Relaxed surfaces of Ti4BN3 (C2/m)

Miller indices refer to the conventional cell with roughly a = 10.2 Å, b = 3.1 Å, c = 5.3 Å, beta = 100.0°. A slab's termination, or an adsorbate's site, needn't be the most stable one. Unless it was free, the lattice is the bulk crystal's, which may come from another functional.

A (101) slab (5 B, 15 N and 20 Ti atoms), relaxed in r2SCAN:
40
Lattice="3.0266 0 0 0 12.1608 0 0 0 23.3148" pbc="T T F"
B 1.513 10.65 7.19
Ti 0 0.113 7.449
N 1.513 1.618 7.385
N 1.513 4.547 7.392
N 1.513 7.527 7.365
Ti 0 9.024 7.45
Ti 0 6.056 7.477
Ti 0 3.077 7.552
N 0 9.147 9.446
N 0 0.011 9.453
Ti 1.513 1.512 9.549
N 0 3.031 9.506
B 0 6.079 9.531
Ti 1.513 10.659 9.488
Ti 1.513 4.546 9.624
Ti 1.513 7.626 9.572
Ti 0 9.124 11.613
N 1.513 10.621 11.593
Ti 0 12.142 11.622
B 1.513 1.531 11.657
Ti 0 3.081 11.693
N 1.513 4.602 11.722
Ti 0 6.099 11.701
N 1.513 7.611 11.657
Ti 1.513 7.597 13.743
Ti 1.513 10.677 13.69
N 0 0.031 13.809
Ti 1.513 1.55 13.765
Ti 1.513 4.564 13.826
B 0 9.144 13.784
N 0 3.051 13.861
N 0 6.076 13.869
Ti 0 9.167 15.838
Ti 0 12.146 15.763
N 1.513 1.444 15.93
Ti 0 2.949 15.866
Ti 0 6.199 15.865
N 1.513 10.676 15.923
N 1.513 7.696 15.95
B 1.513 4.573 16.125

A (31-1) slab (5 B, 15 N and 20 Ti atoms), relaxed in r2SCAN:
40
Lattice="6.078 0 0 -3.021 6.0736 0 0 0 23.3316" pbc="T T F"
B -1.5 4.552 7.222
Ti 6.032 0.034 7.424
N 1.529 1.525 7.396
N 4.548 1.533 7.381
N 1.516 4.551 7.416
Ti 3.051 0.014 7.516
Ti 0.035 3.028 7.516
Ti 3.015 3.032 7.502
N 3.028 0.001 9.51
Ti 4.547 1.533 9.532
N 0.019 3.039 9.5
N 3.036 3.041 9.48
B -3.019 6.072 9.505
Ti 1.519 1.504 9.578
Ti -1.496 4.549 9.574
Ti 1.527 4.572 9.565
Ti 3.033 3.056 11.634
Ti 3.042 0 11.653
N 1.532 1.513 11.666
B 4.571 1.513 11.666
Ti 0.021 3.025 11.678
N -1.484 4.545 11.661
N 1.527 4.554 11.671
Ti -2.99 6.043 11.698
Ti 1.545 1.521 13.754
Ti 4.594 1.493 13.8
N 0.036 3.025 13.821
B 3.062 3.027 13.827
Ti -1.484 4.527 13.767
Ti 1.539 4.55 13.758
N 0.023 6.06 13.832
N -2.993 6.058 13.851
Ti 0.013 3.011 15.816
Ti -2.972 6.067 15.829
Ti 0.008 6.071 15.815
N 1.534 1.5 15.936
Ti 3.109 2.991 15.908
N -1.474 4.548 15.915
N 4.594 1.493 15.951
B 1.543 4.547 16.109
